Relaxed structures: Fm-3m Ag(111) on Pn-3m Cu2O(111)

4 cells of Ag(111) on 1 of Cu2O(111), with [1-10] along [10-1]; the film is strained by +3.9% and +3.9% in the plane and −2.9% along its normal. The learned potential PET-MAD placed the film on the substrate, for up to three pairs of terminations. DFT then relaxed up to 6 Å on each side of the interface, with the rest of the substrate held and the rest of the film rigid, and the same atoms of each slab alone.

The interface (Ag20Cu36O18), relaxed in r2SCAN+rVV10:
74
Lattice="5.996 0 0 -2.998 5.1927 0 0 0 44.8" pbc="T T F"
O 3 1.224 6.641
Cu 1.522 0.423 7.296
Cu 4.491 0.457 7.311
Cu 2.971 2.905 7.306
Cu 0.072 2.359 7.532
O 2.999 4.689 7.796
O -0.015 3.45 9.083
Cu 3.003 4.962 9.633
Cu -1.495 2.601 9.748
Cu -0.007 5.174 9.661
Cu 1.473 2.615 9.763
O 2.986 1.71 10.27
O 0 0 11.467
Cu 0 1.731 12.079
Cu 2.998 1.731 12.079
Cu -1.499 4.327 12.079
Cu 1.499 4.327 12.079
O 0 3.462 12.691
O 2.998 1.731 13.915
Cu 1.499 0.865 14.527
Cu 4.497 0.865 14.527
Cu 0 3.462 14.527
Cu 2.998 3.462 14.527
O 0 0 15.139
O 0 3.462 16.363
Cu 0 0 16.974
Cu 2.998 0 16.974
Cu -1.499 2.596 16.974
Cu 1.499 2.596 16.974
O 2.998 1.731 17.587
O 0 0 18.81
Cu 0 1.731 19.422
Cu 2.998 1.731 19.422
Cu -1.499 4.327 19.422
Cu 1.499 4.327 19.422
O 0 3.462 20.034
O 2.998 1.731 21.258
Cu 1.499 0.865 21.87
Cu 4.497 0.865 21.87
Cu 0 3.462 21.87
Cu 2.998 3.462 21.87
O 0 0 22.431
O -0.013 3.464 23.707
Cu 2.987 5.188 24.247
Cu 2.983 0.026 24.302
Cu 1.505 2.588 24.304
Cu 4.463 2.589 24.302
O 2.984 1.734 24.998
O 2.974 5.188 26.062
Cu -0.026 1.703 26.671
Cu -1.538 4.335 26.662
Cu 1.494 4.337 26.671
Cu 2.986 1.71 26.943
O -0.022 3.456 27.064
Ag 1.497 0.864 28.963
Ag 4.456 0.861 28.964
Ag 2.975 3.424 28.962
Ag -0.024 3.446 29.28
Ag 2.973 5.177 31.248
Ag 2.966 0.019 31.36
Ag 1.497 2.567 31.363
Ag 4.439 2.569 31.36
Ag -0.043 1.725 33.611
Ag 2.955 1.725 33.611
Ag -1.542 4.321 33.611
Ag 1.456 4.321 33.611
Ag 1.457 0.856 35.89
Ag 4.455 0.856 35.89
Ag -0.042 3.453 35.89
Ag 2.956 3.453 35.89
Ag 1.456 2.589 38.168
Ag 4.454 2.589 38.168
Ag -0.043 5.186 38.168
Ag 2.955 5.186 38.168

The strained slab of Fm-3m Ag(111) alone (Ag20), relaxed in r2SCAN+rVV10:
20
Lattice="5.996 0 0 -2.998 5.1927 0 0 0 22.4" pbc="T T F"
Ag 1.459 0.851 6.647
Ag 4.456 0.854 6.648
Ag -0.038 3.45 6.645
Ag 2.958 3.448 6.649
Ag 1.461 2.583 8.922
Ag 4.46 2.583 8.922
Ag -0.037 5.178 8.922
Ag 2.961 5.178 8.922
Ag -0.034 1.715 11.198
Ag 2.964 1.715 11.198
Ag -1.533 4.311 11.198
Ag 1.465 4.311 11.198
Ag 1.466 0.846 13.477
Ag 4.464 0.846 13.477
Ag -0.033 3.443 13.477
Ag 2.965 3.443 13.477
Ag 1.466 2.579 15.755
Ag 4.463 2.579 15.755
Ag -0.034 5.176 15.755
Ag 2.964 5.176 15.755
